Relaxed crystal structures

KMg3AlGe3O10(OH)F (P1), relaxed in r2SCAN:
{"group": "P1", "cell": {"a": 5.41, "b": 5.407, "c": 10.596, "alpha": 85.07, "beta": 99.78, "gamma": 120.02}, "sites": [["K", "1a", 0.0109, -0.0001, 0.0338], ["Mg", "1a", 0.5083, 0.0036, 0.4956], ["Mg", "1a", 0.8298, 0.6616, 0.4949], ["Mg", "1a", 0.1587, 0.3323, 0.4954], ["Al", "1a", 0.7431, 0.3334, 0.2326], ["Ge", "1a", 0.4078, 0.6657, 0.2285], ["Ge", "1a", 0.2576, 0.6675, 0.7702], ["Ge", "1a", 0.5897, 0.3337, 0.7703], ["O", "1a", 0.4722, 0, 0.1717], ["O", "1a", 0.0552, 0.4158, 0.1707], ["O", "1a", 0.6395, 0.5834, 0.1709], ["O", "1a", 0.5327, 0.0006, 0.8357], ["O", "1a", 0.9451, 0.5888, 0.8345], ["O", "1a", 0.3578, 0.4131, 0.8357], ["O", "1a", 0.8008, 0.3346, 0.4007], ["O", "1a", 0.4646, 0.6642, 0.3988], ["O", "1a", 0.2049, 0.668, 0.6055], ["O", "1a", 0.5331, 0.3327, 0.6056], ["F", "1a", 0.1411, -0.0003, 0.4117], ["O", "1a", 0.867, -0.0047, 0.6], ["H", "1a", 0.8986, -0.0077, 0.6918]]}

KMg6AlGe3O13(OH)F (P1), relaxed in r2SCAN:
{"group": "P1", "cell": {"a": 5.328, "b": 5.329, "c": 13.113, "alpha": 93.88, "beta": 82.21, "gamma": 119.99}, "sites": [["K", "1a", 0.9922, 0.0002, 0.0255], ["Mg", "1a", 0.207, 0.0044, 0.4024], ["Mg", "1a", 0.5299, 0.6595, 0.403], ["Mg", "1a", 0.8619, 0.3364, 0.403], ["Mg", "1a", 0.8064, 0, 0.5883], ["Mg", "1a", 0.4682, 0.3311, 0.5893], ["Mg", "1a", 0.1372, 0.6689, 0.589], ["Al", "1a", 0.6039, 0.3336, 0.1907], ["Ge", "1a", 0.2716, 0.6669, 0.1874], ["Ge", "1a", 0.3971, 0.6667, 0.8098], ["Ge", "1a", 0.7303, 0.3332, 0.8099], ["O", "1a", 0.36, 0.0008, 0.1404], ["O", "1a", 0.9535, 0.4059, 0.1404], ["O", "1a", 0.5483, 0.5942, 0.1404], ["O", "1a", 0.6461, -0.0001, 0.862], ["O", "1a", 0.0464, 0.5996, 0.8619], ["O", "1a", 0.4466, 0.4002, 0.862], ["O", "1a", 0.5587, 0.3335, 0.3255], ["O", "1a", 0.2258, 0.6668, 0.3242], ["O", "1a", 0.4413, 0.6666, 0.6773], ["O", "1a", 0.7742, 0.333, 0.6774], ["O", "1a", 0.4999, -0.0011, 0.5017], ["O", "1a", 0.8331, 0.6659, 0.5017], ["O", "1a", 0.1661, 0.3353, 0.5017], ["F", "1a", 0.8887, 0.0001, 0.3358], ["O", "1a", 0.109, 0.0001, 0.673], ["H", "1a", 0.0836, 0.0001, 0.7468]]}

KMg6AlGe3O13(OH)F (P-1), relaxed in r2SCAN:
{"group": "P-1", "cell": {"a": 5.308, "b": 9.199, "c": 13.128, "alpha": 89.86, "beta": 82.37, "gamma": 90.03}, "sites": [["K", "2i", 0.7453, 0.7633, 0.0045], ["Mg", "2i", 0.9502, 0.7544, 0.4067], ["Mg", "2i", 0.9515, 0.08, 0.4048], ["Mg", "2i", 0.9492, 0.4163, 0.4074], ["Mg", "2i", 0.447, 0.2486, 0.4079], ["Mg", "2i", 0.4455, 0.5847, 0.4093], ["Mg", "2i", 0.4412, 0.9177, 0.4066], ["Al", "2i", 0.1883, 0.9194, 0.1902], ["Ge", "2i", 0.1827, 0.59, 0.189], ["Ge", "2i", 0.6896, 0.081, 0.1894], ["Ge", "2i", 0.6831, 0.4181, 0.1909], ["O", "2i", 0.1072, 0.7529, 0.1367], ["O", "2i", 0.595, 0.252, 0.1419], ["O", "2i", 0.503, 0.9549, 0.1379], ["O", "2i", 0.4997, 0.5492, 0.1373], ["O", "2i", 0.0076, 0.0583, 0.143], ["O", "2i", 0.0021, 0.4499, 0.1401], ["O", "2i", 0.1428, 0.9147, 0.3238], ["O", "2i", 0.1421, 0.5848, 0.3228], ["O", "2i", 0.6408, 0.084, 0.3238], ["O", "2i", 0.6406, 0.4209, 0.3241], ["O", "2i", 0.2503, 0.7483, 0.5007], ["O", "2i", 0.2518, 0.0833, 0.5008], ["O", "2i", 0.2495, 0.4177, 0.5003], ["F", "2i", 0.6377, 0.7488, 0.3336], ["O", "2i", 0.1408, 0.2517, 0.3284], ["H", "2i", 0.164, 0.2431, 0.2549]]}

RbMg6AlGe3O13(OH)F (P-1), relaxed in r2SCAN:
{"group": "P-1", "cell": {"a": 5.32, "b": 9.218, "c": 13.502, "alpha": 89.88, "beta": 82.55, "gamma": 90.03}, "sites": [["Rb", "2i", 0.7452, 0.7629, 0.0039], ["Mg", "2i", 0.9494, 0.7544, 0.4094], ["Mg", "2i", 0.9508, 0.0799, 0.4074], ["Mg", "2i", 0.9485, 0.4162, 0.41], ["Mg", "2i", 0.446, 0.2486, 0.4104], ["Mg", "2i", 0.4446, 0.5847, 0.412], ["Mg", "2i", 0.4403, 0.9175, 0.4093], ["Al", "2i", 0.1856, 0.9191, 0.1991], ["Ge", "2i", 0.1801, 0.5899, 0.1981], ["Ge", "2i", 0.6866, 0.0807, 0.1984], ["Ge", "2i", 0.6804, 0.418, 0.2], ["O", "2i", 0.109, 0.7527, 0.1467], ["O", "2i", 0.5968, 0.2518, 0.1518], ["O", "2i", 0.4975, 0.957, 0.1477], ["O", "2i", 0.4942, 0.5465, 0.1473], ["O", "2i", 0.0023, 0.0557, 0.1528], ["O", "2i", 0.9967, 0.4521, 0.1501], ["O", "2i", 0.1413, 0.9145, 0.329], ["O", "2i", 0.1405, 0.5847, 0.3281], ["O", "2i", 0.6392, 0.0838, 0.329], ["O", "2i", 0.639, 0.4208, 0.3294], ["O", "2i", 0.2502, 0.7483, 0.5008], ["O", "2i", 0.2518, 0.0834, 0.5007], ["O", "2i", 0.2495, 0.4176, 0.5002], ["F", "2i", 0.6361, 0.7487, 0.3385], ["O", "2i", 0.1394, 0.2516, 0.333], ["H", "2i", 0.1622, 0.243, 0.2615]]}

NaMg6AlGe3O13(OH)F (P-1), relaxed in r2SCAN:
{"group": "P-1", "cell": {"a": 5.268, "b": 9.13, "c": 12.442, "alpha": 89.79, "beta": 82.02, "gamma": 90.06}, "sites": [["Na", "2i", 0.7496, 0.7652, 0.0078], ["Mg", "2i", 0.9519, 0.7545, 0.4012], ["Mg", "2i", 0.9531, 0.0803, 0.3996], ["Mg", "2i", 0.9505, 0.4165, 0.4021], ["Mg", "2i", 0.4491, 0.2488, 0.4026], ["Mg", "2i", 0.4471, 0.5846, 0.4038], ["Mg", "2i", 0.4434, 0.9179, 0.4009], ["Al", "2i", 0.1952, 0.9199, 0.172], ["Ge", "2i", 0.187, 0.5904, 0.1709], ["Ge", "2i", 0.6974, 0.0814, 0.1707], ["Ge", "2i", 0.6877, 0.4181, 0.1724], ["O", "2i", 0.0965, 0.7537, 0.1177], ["O", "2i", 0.5861, 0.2517, 0.1223], ["O", "2i", 0.5197, 0.9457, 0.1196], ["O", "2i", 0.5127, 0.5578, 0.1182], ["O", "2i", 0.0226, 0.0664, 0.1233], ["O", "2i", 0.0142, 0.4436, 0.1207], ["O", "2i", 0.146, 0.9152, 0.313], ["O", "2i", 0.1452, 0.5851, 0.3121], ["O", "2i", 0.6452, 0.0846, 0.3127], ["O", "2i", 0.6438, 0.4208, 0.313], ["O", "2i", 0.2504, 0.7485, 0.5005], ["O", "2i", 0.2521, 0.0831, 0.5009], ["O", "2i", 0.2496, 0.4179, 0.5005], ["F", "2i", 0.6408, 0.7491, 0.3238], ["O", "2i", 0.1439, 0.2521, 0.3191], ["H", "2i", 0.168, 0.2431, 0.2416]]}

NaMg6AlGe3O13(OH)F (P-1), relaxed in r2SCAN:
{"group": "P-1", "cell": {"a": 5.301, "b": 5.3, "c": 24.558, "alpha": 88.01, "beta": 94.2, "gamma": 119.96}, "sites": [["Na", "2i", 0.3899, -0.0014, 0.1734], ["Mg", "1a", 0, 0, 0], ["Mg", "2i", 0.3229, 0.6608, 0.0002], ["Mg", "2i", 0.799, -0.001, 0.4015], ["Mg", "2i", 0.1333, 0.6661, 0.4015], ["Mg", "2i", 0.4661, 0.3318, 0.4015], ["Mg", "1f", 0.5, 0, 0.5], ["Mg", "2i", 0.8333, 0.6667, 0.5], ["Al", "2i", 0.0361, 0.3302, 0.1142], ["Ge", "2i", 0.7025, 0.6643, 0.1158], ["Ge", "2i", 0.0927, 0.3309, 0.2856], ["Ge", "2i", 0.7593, 0.6643, 0.2856], ["O", "2i", 0.0147, 0.3298, 0.0437], ["O", "2i", 0.6784, 0.666, 0.0446], ["O", "2i", 0.9779, -0.0023, 0.1427], ["O", "2i", 0.7797, 0.3983, 0.1422], ["O", "2i", 0.3783, 0.5965, 0.1427], ["O", "2i", 0.7968, -0.0027, 0.2621], ["O", "2i", 0.4181, 0.3762, 0.2621], ["O", "2i", 0.0388, 0.6183, 0.262], ["O", "2i", 0.1173, 0.3317, 0.3569], ["O", "2i", 0.784, 0.6651, 0.357], ["O", "2i", 0.1489, -0.0005, 0.4509], ["O", "2i", 0.4831, 0.6653, 0.4509], ["O", "2i", 0.8173, 0.3337, 0.4509], ["F", "2i", 0.3516, 0.005, 0.0404], ["O", "2i", 0.4517, -0.0016, 0.36], ["H", "2i", 0.4383, -0.0019, 0.3207]]}
